Relaxed crystal structures

NaCrO2 (R-3m), relaxed in r2SCAN+U:
{"group": "R-3m", "cell": {"a": 2.977, "c": 15.889}, "sites": [["Cr", "3a", 0, 0, 0], ["Na", "3b", 0, 0, 0.5], ["O", "6c", 0, 0, 0.267]]}

AlCr(BO3)2 (R-3), relaxed in r2SCAN+U:
{"group": "R-3", "cell": {"a": 4.525, "c": 14.032}, "sites": [["Cr", "3a", 0, 0, 0], ["Al", "3b", 0, 0, 0.5], ["B", "6c", 0, 0, 0.2476], ["O", "18f", 0.2988, 0.9895, 0.2477]]}

MgAlCrO4 (Imma), relaxed in r2SCAN+U:
{"group": "Imma", "cell": {"a": 5.765, "b": 5.825, "c": 8.264}, "sites": [["Mg", "4e", 0, 0.25, 0.6254], ["Cr", "4a", 0, 0, 0], ["Al", "4c", 0.25, 0.25, 0.25], ["O", "8h", 0, 0.0296, 0.2412], ["O", "8i", 0.2331, 0.25, 0.0198]]}

CrAsO4 (Cmcm), relaxed in r2SCAN+U:
{"group": "Cmcm", "cell": {"a": 5.389, "b": 8.073, "c": 6.135}, "sites": [["Cr", "4a", 0, 0, 0], ["As", "4c", 0, 0.3481, 0.25], ["O", "8f", 0, 0.2401, 0.0204], ["O", "8g", 0.2549, 0.4794, 0.25]]}

LiCrSiO4 (Imma), relaxed in r2SCAN+U:
{"group": "Imma", "cell": {"a": 5.512, "b": 5.724, "c": 7.868}, "sites": [["Si", "4e", 0, 0.25, 0.6352], ["Cr", "4a", 0, 0, 0], ["Li", "4c", 0.25, 0.25, 0.25], ["O", "8h", 0, 0.9865, 0.25], ["O", "8i", 0.255, 0.25, 0.9921]]}

Cr2Si2O7 (C2/m), relaxed in r2SCAN+U:
{"group": "C2/m", "cell": {"a": 6.175, "b": 8.243, "c": 4.623, "beta": 101.51}, "sites": [["Cr", "4g", 0, 0.3156, 0], ["Si", "4i", 0.232, 0, 0.4047], ["O", "2c", 0, 0, 0.5], ["O", "4i", 0.3988, 0, 0.7305], ["O", "8j", 0.2406, 0.1652, 0.2123]]}
